Relaxed structures from a DFT study of interstitial H in amorphous In-Ga-Zn oxide (In:Ga:Zn = 1:1:2)

They can include metastable forms and reference structures, such as a clean host or a free molecule. Learned potentials proposed many of the starting structures, and made any amorphous part.

A periodic cell (Ga18HIn18O90Zn36, charge +1), relaxed in HSE06:
163
Lattice="12.801 0 0 0 12.801 0 0 0 12.801" pbc="T T T"
O 10.524 6.304 0.092
In 4.104 8.557 0.109
O 1.91 3.666 0.158
Zn 1.403 7.313 0.291
O 3.646 0.529 0.376
O 8.774 11.597 0.468
O 8.796 2.045 0.561
O 6.116 2.499 0.645
Zn 3.474 4.775 0.583
O 10.28 8.956 0.623
O 5.444 10.225 0.614
O 2.2 9.167 0.821
Zn 0.521 2.485 0.862
O 7.564 4.98 0.914
Zn 11.747 5.248 1.165
O 11.049 0.315 1.295
O 11.712 3.412 1.267
O 0.14 11.014 1.34
Zn 5.193 1.01 1.409
Ga 7.639 3.222 1.462
O 0.377 6.448 1.587
Zn 9.563 7.392 1.617
O 7.631 7.781 1.693
Zn 11.318 9.956 1.804
Ga 2.653 0.543 1.927
O 0.905 0.941 1.937
In 10.361 2.098 2.037
O 4.837 7.817 1.952
O 4.68 4.732 2.138
Zn 6.368 9.545 2.196
In 6.263 6.17 2.275
Zn 8.913 11.686 2.361
O 3.003 11.602 2.499
Ga 12.367 12.542 2.533
O 3.732 1.825 2.693
In 1.588 10.061 2.722
O 8.925 3.339 2.825
O 10.653 6.353 2.887
O 5.752 12.683 2.915
Ga 12.398 7.051 3.124
O 12.467 8.911 3.107
O 7.837 10.313 3.197
O 10.748 11.336 3.221
Ga 4.456 3.334 3.327
O 8.483 0.459 3.537
Ga 4.227 8.311 3.642
O 11.482 1.191 3.72
Ga 4.432 11.59 3.681
O 5.153 9.9 3.825
O 6.196 2.714 3.916
O 7.566 5.545 3.915
O 0.542 11.591 3.96
Ga 6.754 0.908 4.068
In 9.657 4.849 4.068
O 2.484 8.66 4.053
O 5.071 6.892 4.4
O 11.63 3.973 4.59
O 0.382 6.429 4.628
In 11.882 10.196 4.749
In 10.103 0.068 4.809
O 3.552 4.008 4.812
Ga 8.185 9.806 4.831
Ga 12.372 2.328 4.878
O 1.334 1.821 5.019
O 9.965 9.236 4.969
O 3.541 12.236 5.135
Zn 7.023 3.95 5.188
Zn 6.783 6.707 5.245
Zn 1.643 12.588 5.274
Zn 4.283 5.59 5.641
In 1.517 7.726 5.735
O 6.25 0.405 5.81
O 8.83 3.691 5.839
O 10.157 6.191 5.797
O 7.719 8.242 5.831
Ga 2.446 2.998 5.881
In 12.266 5.266 6.114
Ga 9.605 7.857 6.093
O 11.1 11.585 6.128
O 0.183 9.21 6.186
Zn 4.405 0.446 6.46
O 9.036 0.636 6.456
O 11.652 1.781 6.501
O 6.114 5.281 6.486
O 7.942 10.733 6.511
O 3.084 6.694 6.688
O 1.222 3.969 6.924
Ga 7.533 12.568 6.918
O 3.691 2.21 7.013
Zn 9.797 2.358 6.965
O 1.129 12.214 7.146
Zn 9.402 4.975 7.176
Zn 9.911 10.53 7.289
Zn 12.077 0.014 7.428
O 0.356 6.67 7.43
Zn 6.859 9.303 7.43
Zn 0.908 10.387 7.532
O 11.197 4.368 7.726
O 10.07 8.543 7.733
H 2.72 12.508 7.881
Zn 12.639 2.849 7.979
Zn 3.721 7.903 8.034
Zn 1.863 5.477 8.109
Zn 6.592 5.966 8.242
Zn 11.937 7.908 8.232
O 3.661 12.507 8.206
O 5.118 9.33 8.333
O 2.426 9.422 8.304
O 8.419 5.44 8.708
O 7.317 7.955 8.735
O 7.431 12.576 8.72
O 10.459 11.562 8.807
O 9.506 2.168 8.909
In 3.722 2.364 9.022
O 12.365 1.087 9.055
O 12.671 9.527 9.099
Zn 9.262 0.228 9.298
O 2.53 6.788 9.428
In 3.708 10.725 9.359
Zn 8.563 3.675 9.631
O 2.856 4.207 9.631
Zn 11.417 5.095 9.594
O 5.212 6.316 9.606
In 9.152 7.543 9.58
O 12.758 3.722 9.833
O 11.148 6.936 9.861
Zn 6.21 0.328 10.039
In 1.616 8.502 10.043
Ga 11.323 10.456 9.981
O 5.37 2.05 10.218
In 5.798 8.424 10.167
Zn 0.791 0.205 10.27
O 2.444 1.424 10.334
In 11.166 2.241 10.45
Ga 3.619 5.721 10.587
O 10.103 9.261 10.698
O 4.958 11.718 10.707
O 10.174 4.059 10.835
O 3.668 9.069 10.819
O 2.032 11.488 10.81
In 1.501 3.167 11.052
O 7.331 3.999 11.094
O 9.9 0.586 11.178
Zn 6.33 5.745 11.286
O 8.167 6.814 11.31
O 12.182 11.385 11.307
Zn 3.408 0.032 11.429
O 7.249 9.724 11.365
Ga 5.83 3.063 11.701
O 0.385 8.434 11.726
O 12.752 1.582 11.776
O 4.698 4.535 11.758
Zn 11.22 7.844 11.808
O 6.904 0.062 11.883
O 5.667 7.46 12.03
Ga 6.204 11.138 12.049
In 9.014 5.093 12.185
Zn 9.179 10.085 12.191
Zn 11.521 0.053 12.325
O 2.971 6.47 12.277
In 0.997 10.447 12.339
Ga 8.584 0.459 12.487
Zn 7.389 8.104 12.63

A periodic cell (Ga18HIn18O90Zn36, charge +1), relaxed in r2SCAN:
163
Lattice="12.801 0 0 0 12.801 0 0 0 12.801" pbc="T T T"
O 1.853 3.66 0.106
O 10.486 6.276 0.135
In 4.11 8.574 0.086
Zn 1.413 7.264 0.258
O 3.553 0.616 0.359
O 8.709 11.588 0.444
Zn 3.442 4.78 0.521
O 5.463 10.232 0.649
O 8.657 2.02 0.687
O 6.02 2.494 0.671
O 10.297 8.964 0.666
Zn 0.47 2.453 0.79
O 2.188 9.136 0.838
O 7.482 4.931 0.997
O 11.648 3.376 1.183
Zn 11.743 5.216 1.177
O 11.005 0.287 1.35
Zn 5.174 0.935 1.346
O 0.141 11.04 1.379
O 0.365 6.435 1.562
Zn 9.557 7.406 1.64
Ga 7.484 3.191 1.678
O 7.629 7.809 1.701
Zn 11.333 9.955 1.841
O 4.788 7.799 1.927
Ga 2.626 0.567 1.952
O 0.878 0.982 1.962
In 10.304 2.084 2.068
O 4.617 4.755 2.084
Zn 6.449 9.57 2.181
In 6.225 6.193 2.273
Zn 8.986 11.702 2.313
O 3.033 11.624 2.501
Ga 12.374 12.56 2.572
In 1.617 10.078 2.736
O 3.76 1.753 2.78
O 5.806 12.649 2.841
O 8.967 3.399 2.863
O 10.68 6.4 2.903
Ga 12.43 7.083 3.103
O 12.506 8.939 3.124
Ga 4.46 3.335 3.227
O 7.909 10.35 3.189
O 10.776 11.342 3.27
O 8.541 0.503 3.462
O 6.343 2.768 3.611
Ga 4.264 8.326 3.627
Ga 4.491 11.583 3.661
O 11.483 1.204 3.775
O 5.231 9.894 3.801
O 7.586 5.574 3.916
Ga 6.796 0.912 3.974
O 0.576 11.623 3.99
In 9.686 4.904 4.07
O 2.539 8.713 4.087
O 5.124 6.89 4.361
O 11.665 4.02 4.581
O 0.449 6.486 4.6
In 10.083 0.034 4.806
O 3.642 3.998 4.766
Ga 8.216 9.831 4.832
In 11.92 10.216 4.794
Ga 12.405 2.378 4.859
O 1.352 1.826 4.987
O 10.002 9.267 4.997
Zn 7.069 3.962 5.099
O 3.635 12.166 5.164
Zn 1.763 12.597 5.244
Zn 6.823 6.734 5.258
Zn 4.332 5.585 5.608
O 6.292 0.496 5.72
Ga 2.497 3.003 5.821
O 8.851 3.685 5.842
O 10.162 6.228 5.807
In 1.572 7.78 5.756
O 7.745 8.273 5.846
In 12.276 5.378 6.071
Ga 9.633 7.903 6.141
O 0.198 9.232 6.237
O 11.134 11.625 6.199
O 6.158 5.261 6.449
Zn 4.434 0.363 6.54
O 9.067 0.657 6.465
O 7.974 10.775 6.503
O 11.746 1.903 6.582
O 3.158 6.706 6.665
O 1.277 4.058 6.816
O 3.676 2.173 6.939
Ga 7.516 12.619 6.887
Zn 9.794 2.365 6.996
O 1.238 12.227 7.099
Zn 12.302 0.131 7.173
Zn 9.381 4.991 7.168
O 0.416 6.709 7.425
Zn 6.908 9.333 7.447
Zn 9.917 10.594 7.359
Zn 0.908 10.442 7.57
O 11.206 4.481 7.717
O 10.1 8.573 7.787
Zn 12.662 3.091 7.851
Zn 1.959 5.496 8.038
Zn 3.77 7.929 8.018
Zn 6.585 5.956 8.218
Zn 11.975 7.897 8.265
O 5.149 9.361 8.293
O 2.466 9.476 8.271
O 4.374 12.736 8.436
O 8.415 5.418 8.718
O 7.325 7.941 8.731
O 7.389 12.563 8.687
O 9.517 2.153 8.939
In 3.726 2.109 8.964
O 10.299 11.498 9.008
O 12.681 9.546 9.117
O 12.093 0.576 9.164
In 3.765 10.853 9.206
H 11.401 12.652 9.199
Zn 9.077 0.227 9.427
O 2.564 6.793 9.381
O 2.843 4.132 9.569
Zn 11.416 5.041 9.628
O 5.223 6.297 9.58
In 9.151 7.467 9.603
O 12.705 3.493 9.743
Zn 8.553 3.668 9.659
Zn 5.959 0.222 9.871
O 11.19 6.888 9.867
Ga 11.279 10.333 10.049
In 1.693 8.545 10.052
In 5.781 8.432 10.161
O 2.356 1.288 10.301
O 5.34 2.032 10.252
Zn 0.754 0.073 10.393
In 11.108 2.201 10.508
Ga 3.616 5.662 10.526
O 3.697 9.06 10.787
O 10.084 9.134 10.768
O 1.986 11.379 10.817
O 4.882 11.599 10.825
O 10.182 4.058 10.875
In 1.551 3.103 10.985
O 7.337 3.963 11.13
O 9.823 0.608 11.244
Zn 6.32 5.723 11.274
O 8.163 6.741 11.342
O 7.263 9.702 11.367
O 12.088 11.296 11.393
Zn 3.36 12.703 11.483
Ga 5.808 3.023 11.713
O 4.688 4.526 11.73
O 0.378 8.378 11.709
O 6.84 0.07 11.806
O 12.706 1.475 11.763
Zn 11.231 7.759 11.836
O 5.673 7.441 12.034
Ga 6.23 11.128 12.066
O 2.95 6.441 12.219
Zn 9.162 10.045 12.222
In 8.964 5.004 12.292
In 0.946 10.379 12.379
Zn 11.415 12.776 12.376
Ga 8.457 0.489 12.522
Zn 7.403 8.075 12.62

A periodic cell (Ga18HIn18O90Zn36, charge +1), relaxed in HSE06:
163
Lattice="12.801 0 0 0 12.801 0 0 0 12.801" pbc="T T T"
O 1.863 3.647 0.088
O 10.488 6.273 0.117
In 4.123 8.592 0.09
Zn 1.428 7.272 0.257
O 3.574 0.594 0.384
Zn 3.453 4.764 0.523
O 8.747 11.595 0.453
O 8.722 2.018 0.64
O 5.483 10.22 0.642
O 6.078 2.482 0.66
O 10.293 8.955 0.666
Zn 0.486 2.457 0.796
O 2.203 9.146 0.83
O 7.526 4.944 0.969
O 11.678 3.386 1.225
Zn 11.738 5.226 1.177
O 11.035 0.303 1.345
Zn 5.163 0.982 1.391
O 0.144 11.028 1.374
Ga 7.56 3.197 1.582
O 0.357 6.454 1.551
Zn 9.551 7.393 1.63
O 7.619 7.784 1.695
Zn 11.324 9.962 1.839
O 4.798 7.788 1.917
Ga 2.63 0.565 1.96
O 0.885 0.976 1.96
In 10.333 2.09 2.055
O 4.641 4.735 2.094
Zn 6.429 9.545 2.196
In 6.232 6.173 2.269
Zn 8.93 11.694 2.335
O 3.014 11.626 2.525
Ga 12.378 12.559 2.566
In 1.606 10.077 2.728
O 3.739 1.792 2.758
O 8.952 3.363 2.852
O 10.669 6.375 2.892
O 5.773 12.669 2.88
Ga 12.412 7.084 3.09
O 12.489 8.938 3.123
O 7.89 10.318 3.208
Ga 4.466 3.341 3.277
O 10.755 11.344 3.261
O 8.498 0.479 3.49
Ga 4.25 8.313 3.607
O 6.282 2.752 3.744
Ga 4.472 11.581 3.679
O 11.469 1.207 3.778
O 5.194 9.888 3.796
O 7.582 5.559 3.908
Ga 6.765 0.917 4.02
O 2.521 8.69 4.044
O 0.562 11.62 3.975
In 9.667 4.881 4.062
O 5.117 6.892 4.351
O 11.642 4.015 4.592
O 0.427 6.478 4.583
In 10.07 0.034 4.785
O 3.613 4.015 4.788
Ga 8.221 9.823 4.848
In 11.912 10.225 4.78
Ga 12.39 2.377 4.864
O 1.336 1.841 4.998
O 10.004 9.269 5.012
Zn 7.05 3.96 5.137
Zn 6.817 6.731 5.236
O 3.62 12.174 5.177
Zn 1.746 12.595 5.248
Zn 4.32 5.608 5.612
In 1.549 7.776 5.71
O 6.282 0.462 5.759
Ga 2.481 3.01 5.839
O 8.846 3.689 5.847
O 10.153 6.227 5.786
O 7.749 8.261 5.845
In 12.262 5.381 6.056
Ga 9.631 7.896 6.137
O 0.234 9.258 6.19
O 11.117 11.627 6.171
O 9.062 0.647 6.446
O 6.146 5.287 6.455
O 7.977 10.76 6.512
Zn 4.423 0.363 6.56
O 11.74 1.909 6.587
O 3.136 6.75 6.645
O 1.268 4.075 6.821
Ga 7.527 12.602 6.896
O 3.648 2.174 6.966
Zn 9.783 2.351 6.985
O 1.203 12.224 7.089
Zn 12.272 0.127 7.172
Zn 9.392 4.998 7.159
Zn 9.932 10.582 7.347
O 0.395 6.723 7.391
Zn 6.909 9.322 7.453
Zn 0.923 10.43 7.56
O 11.213 4.504 7.712
Zn 12.653 3.109 7.846
O 10.099 8.557 7.78
Zn 1.942 5.535 8.02
Zn 3.745 7.96 8.007
Zn 6.589 5.952 8.229
Zn 11.968 7.881 8.289
O 5.153 9.358 8.31
O 2.48 9.513 8.309
O 4.368 12.735 8.458
O 8.42 5.417 8.71
O 7.325 7.942 8.745
O 7.409 12.563 8.692
O 9.529 2.152 8.933
In 3.734 2.114 8.98
O 10.333 11.488 8.992
O 12.692 9.527 9.116
O 12.104 0.573 9.17
In 3.788 10.859 9.229
H 11.427 12.646 9.212
Zn 9.105 0.216 9.413
O 2.559 6.806 9.378
Zn 8.557 3.665 9.65
O 2.845 4.136 9.584
Zn 11.403 5.035 9.627
O 5.219 6.292 9.588
In 9.149 7.484 9.604
O 12.703 3.492 9.745
Zn 5.976 0.222 9.873
O 11.169 6.882 9.873
Ga 11.3 10.329 10.044
In 1.713 8.556 10.062
In 5.777 8.42 10.161
O 2.369 1.309 10.312
O 5.35 2.033 10.252
Zn 0.773 0.09 10.399
In 11.114 2.197 10.498
Ga 3.61 5.665 10.527
O 3.705 9.063 10.799
O 10.094 9.141 10.758
O 4.894 11.604 10.836
O 10.183 4.043 10.873
O 1.992 11.396 10.852
In 1.548 3.114 10.975
O 7.342 3.967 11.121
O 9.85 0.6 11.227
Zn 6.31 5.721 11.272
O 8.156 6.752 11.325
O 7.269 9.693 11.375
O 12.094 11.282 11.398
Zn 3.373 12.715 11.497
Ga 5.821 3.027 11.705
O 4.698 4.517 11.734
O 0.398 8.39 11.703
O 6.884 0.044 11.788
O 12.706 1.49 11.754
Zn 11.235 7.773 11.836
O 5.658 7.444 12.022
Ga 6.243 11.121 12.061
In 8.973 5.036 12.243
O 2.946 6.421 12.211
Zn 9.171 10.046 12.221
In 0.951 10.382 12.381
Zn 11.437 12.783 12.369
Ga 8.491 0.474 12.504
Zn 7.383 8.066 12.62

A periodic cell (Ga18HIn18O90Zn36, charge +1), relaxed in r2SCAN:
163
Lattice="12.801 0 0 0 12.801 0 0 0 12.801" pbc="T T T"
O 10.535 6.313 0.105
In 4.107 8.574 0.111
O 1.91 3.65 0.17
Zn 1.406 7.288 0.279
O 3.585 0.566 0.425
O 8.67 11.598 0.444
O 8.767 2.073 0.531
Zn 3.471 4.77 0.578
O 10.271 8.966 0.621
O 6.076 2.514 0.658
O 5.452 10.248 0.7
Zn 0.486 2.475 0.822
O 2.2 9.171 0.848
O 7.539 5 0.925
O 11.676 3.401 1.249
Zn 11.756 5.236 1.166
O 10.987 0.279 1.296
Zn 5.165 1.026 1.403
O 0.132 11.017 1.361
Ga 7.606 3.233 1.464
O 0.383 6.44 1.593
Zn 9.571 7.396 1.625
O 7.637 7.794 1.719
Zn 11.313 9.936 1.813
Ga 2.605 0.581 1.979
O 0.854 0.954 1.956
In 10.315 2.083 2.036
O 4.819 7.811 1.969
O 4.658 4.714 2.144
Zn 6.434 9.484 2.195
In 6.247 6.162 2.291
Zn 8.936 11.694 2.32
Ga 12.326 12.532 2.539
O 2.985 11.642 2.59
In 1.574 10.054 2.743
O 3.728 1.769 2.821
O 8.892 3.346 2.828
O 10.653 6.356 2.893
O 5.766 12.694 2.888
Ga 12.402 7.041 3.136
O 12.478 8.906 3.117
O 7.828 10.367 3.206
O 10.74 11.318 3.221
Ga 4.444 3.334 3.35
O 8.489 0.495 3.471
Ga 4.523 11.531 3.569
O 11.455 1.175 3.716
Ga 4.224 8.287 3.664
O 6.191 2.714 3.933
O 7.556 5.546 3.935
O 5.19 9.866 3.874
O 0.525 11.592 3.987
Ga 6.774 0.916 4.064
In 9.647 4.853 4.072
O 2.511 8.725 4.143
O 5.069 6.861 4.412
O 11.623 3.971 4.577
O 0.398 6.423 4.639
In 10.056 0.067 4.813
O 3.523 4.025 4.816
Ga 8.194 9.79 4.819
In 11.853 10.177 4.774
Ga 12.331 2.319 4.878
O 9.96 9.167 4.902
O 1.309 1.803 4.982
Zn 7.018 3.948 5.202
Zn 6.778 6.698 5.28
O 3.546 11.973 5.27
Zn 1.459 12.65 5.339
O 6.198 0.288 5.743
Zn 4.282 5.571 5.679
H 3.463 11.116 5.713
O 8.825 3.692 5.844
O 10.165 6.171 5.819
In 1.514 7.716 5.791
O 7.715 8.235 5.841
Ga 2.419 2.99 5.866
In 12.263 5.256 6.125
Ga 9.607 7.842 6.096
O 11.016 11.562 6.134
O 0.137 9.185 6.233
O 8.931 0.693 6.405
O 11.617 1.747 6.5
O 6.11 5.263 6.508
O 7.956 10.717 6.503
Zn 4.443 0.39 6.61
O 3.102 6.684 6.719
O 1.193 3.949 6.911
Ga 7.488 12.543 6.924
O 3.62 2.126 6.95
Zn 9.772 2.356 6.982
O 1.025 12.201 7.14
Zn 9.391 4.96 7.199
Zn 9.86 10.52 7.337
Zn 6.862 9.305 7.435
O 0.369 6.646 7.461
Zn 11.972 12.771 7.485
Zn 0.863 10.395 7.569
O 11.189 4.34 7.737
O 10.072 8.547 7.735
Zn 12.632 2.82 7.981
Zn 1.871 5.417 8.144
Zn 3.742 7.902 8.059
Zn 11.949 7.905 8.231
Zn 6.578 5.971 8.263
O 5.116 9.358 8.307
O 2.454 9.477 8.266
O 4.357 12.707 8.468
O 8.41 5.444 8.723
O 7.305 7.964 8.748
O 7.448 12.492 8.728
O 10.483 11.592 8.805
O 9.484 2.155 8.917
In 3.741 2.147 8.992
O 12.354 1.087 9.061
O 12.677 9.521 9.12
Zn 9.206 0.222 9.341
In 3.727 10.843 9.296
O 2.526 6.774 9.427
Zn 8.546 3.664 9.641
O 2.895 4.145 9.585
Zn 11.446 5.099 9.593
O 5.21 6.336 9.618
In 9.147 7.526 9.583
O 12.78 3.721 9.825
Zn 6.004 0.199 9.887
O 11.16 6.937 9.862
In 1.657 8.53 10.049
Ga 11.319 10.457 9.989
O 5.405 2.04 10.213
In 5.78 8.466 10.186
Zn 0.783 0.182 10.251
O 2.432 1.356 10.382
In 11.163 2.245 10.461
Ga 3.624 5.681 10.566
O 10.097 9.263 10.698
O 10.181 4.074 10.819
O 3.667 9.07 10.808
O 2.006 11.456 10.773
O 4.894 11.615 10.872
In 1.549 3.157 11.033
O 7.338 4.011 11.114
O 9.886 0.577 11.185
Zn 6.326 5.754 11.317
O 8.177 6.814 11.331
O 12.164 11.384 11.325
O 7.248 9.729 11.399
Zn 3.381 12.763 11.502
Ga 5.83 3.039 11.679
O 0.384 8.418 11.736
O 6.857 0.101 11.818
O 12.739 1.568 11.793
O 4.701 4.532 11.764
Zn 11.228 7.835 11.802
O 5.684 7.47 12.062
Ga 6.238 11.164 12.127
In 9.022 5.078 12.204
Zn 9.169 10.096 12.183
Zn 11.497 0.053 12.331
O 2.971 6.457 12.276
In 0.98 10.436 12.346
Ga 8.52 0.483 12.451
Zn 7.421 8.11 12.64

A periodic cell (Ga18HIn18O90Zn36, charge +1), relaxed in HSE06:
163
Lattice="12.801 0 0 0 12.801 0 0 0 12.801" pbc="T T T"
O 10.525 6.302 0.093
In 4.116 8.588 0.109
O 1.916 3.641 0.152
Zn 1.416 7.298 0.278
O 3.594 0.533 0.449
O 8.788 2.051 0.536
O 8.712 11.6 0.453
Zn 3.475 4.765 0.57
O 10.273 8.957 0.62
O 6.104 2.502 0.651
O 5.469 10.232 0.69
Zn 0.499 2.471 0.821
O 2.211 9.181 0.839
O 7.563 4.986 0.923
Zn 11.754 5.242 1.16
O 11.018 0.297 1.294
O 11.7 3.407 1.262
Zn 5.155 1.051 1.426
Ga 7.637 3.221 1.446
O 0.14 11.011 1.357
O 0.373 6.457 1.583
Zn 9.567 7.383 1.614
O 7.628 7.77 1.706
Zn 11.311 9.945 1.809
Ga 2.61 0.575 1.992
O 0.865 0.952 1.963
In 10.344 2.092 2.021
O 4.824 7.796 1.953
O 4.668 4.707 2.148
Zn 6.423 9.459 2.202
In 6.254 6.143 2.281
Zn 8.898 11.684 2.34
Ga 12.331 12.535 2.536
O 2.97 11.642 2.62
In 1.566 10.052 2.734
O 3.718 1.796 2.804
O 8.91 3.33 2.822
O 10.648 6.344 2.889
O 5.737 12.703 2.922
Ga 12.39 7.044 3.125
O 12.467 8.907 3.116
O 7.818 10.333 3.221
O 10.73 11.321 3.213
Ga 4.443 3.341 3.368
O 8.459 0.466 3.503
Ga 4.212 8.272 3.639
Ga 4.51 11.522 3.585
O 11.446 1.18 3.72
O 7.556 5.537 3.924
O 5.163 9.854 3.862
O 6.172 2.706 3.973
O 0.516 11.593 3.974
Ga 6.755 0.913 4.092
In 9.645 4.841 4.069
O 2.497 8.7 4.098
O 5.063 6.863 4.398
O 11.616 3.971 4.588
O 0.381 6.418 4.625
In 10.054 0.065 4.799
O 3.522 4.023 4.835
Ga 8.198 9.787 4.835
In 11.852 10.187 4.762
Ga 12.325 2.32 4.881
O 9.963 9.18 4.928
O 1.302 1.811 4.998
Zn 7.016 3.954 5.215
Zn 6.775 6.701 5.254
O 3.552 11.97 5.289
Zn 1.448 12.648 5.336
Zn 4.274 5.59 5.677
In 1.497 7.713 5.749
H 3.463 11.12 5.736
O 6.197 0.298 5.777
O 8.825 3.695 5.845
O 10.159 6.175 5.804
O 7.72 8.228 5.841
Ga 2.413 2.994 5.881
In 12.258 5.259 6.117
Ga 9.608 7.841 6.098
O 11.014 11.567 6.113
O 0.177 9.21 6.187
O 8.94 0.678 6.397
O 11.618 1.758 6.503
O 6.105 5.283 6.503
O 7.952 10.713 6.509
Zn 4.439 0.396 6.635
O 3.086 6.724 6.695
O 1.19 3.963 6.911
Ga 7.499 12.541 6.929
O 3.602 2.131 6.98
Zn 9.765 2.344 6.974
O 1.01 12.19 7.13
Zn 9.401 4.966 7.19
Zn 9.878 10.517 7.323
O 0.355 6.659 7.433
Zn 6.864 9.299 7.441
Zn 11.975 12.783 7.479
Zn 0.869 10.382 7.563
O 11.196 4.36 7.735
O 10.071 8.536 7.735
Zn 12.623 2.835 7.982
Zn 3.718 7.934 8.045
Zn 1.86 5.447 8.131
Zn 6.583 5.967 8.262
Zn 11.939 7.885 8.26
O 5.118 9.358 8.321
O 2.463 9.513 8.301
O 4.351 12.706 8.49
O 8.413 5.439 8.715
O 7.46 12.505 8.728
O 7.306 7.964 8.758
O 10.5 11.581 8.799
O 9.496 2.157 8.914
In 3.747 2.164 9.011
O 12.357 1.097 9.064
O 12.683 9.504 9.118
Zn 9.225 0.218 9.337
In 3.737 10.852 9.319
O 2.526 6.792 9.419
Zn 8.552 3.662 9.64
O 2.89 4.157 9.595
Zn 11.423 5.086 9.603
O 5.208 6.329 9.616
In 9.141 7.534 9.587
O 12.773 3.723 9.838
Zn 6.013 0.202 9.89
O 11.137 6.927 9.871
Ga 11.33 10.448 9.984
In 1.673 8.542 10.056
O 5.405 2.044 10.221
In 5.773 8.455 10.178
Zn 0.793 0.208 10.263
O 2.44 1.381 10.391
In 11.167 2.24 10.458
Ga 3.619 5.689 10.562
O 10.099 9.262 10.688
O 10.176 4.054 10.834
O 3.67 9.076 10.815
O 2.005 11.473 10.801
O 4.897 11.623 10.881
In 1.545 3.171 11.025
O 7.34 4.009 11.112
O 9.897 0.581 11.182
Zn 6.317 5.751 11.298
O 8.168 6.808 11.321
O 12.157 11.361 11.333
O 7.249 9.718 11.4
Zn 3.384 12.779 11.513
Ga 5.837 3.045 11.683
O 0.399 8.429 11.727
O 6.889 0.07 11.809
O 12.738 1.569 11.784
O 4.707 4.53 11.761
Zn 11.227 7.841 11.805
O 5.664 7.472 12.041
Ga 6.242 11.151 12.116
In 9.014 5.088 12.184
Zn 9.174 10.091 12.183
Zn 11.503 0.05 12.323
O 2.965 6.446 12.262
In 0.98 10.438 12.346
Ga 8.539 0.469 12.452
Zn 7.397 8.095 12.63
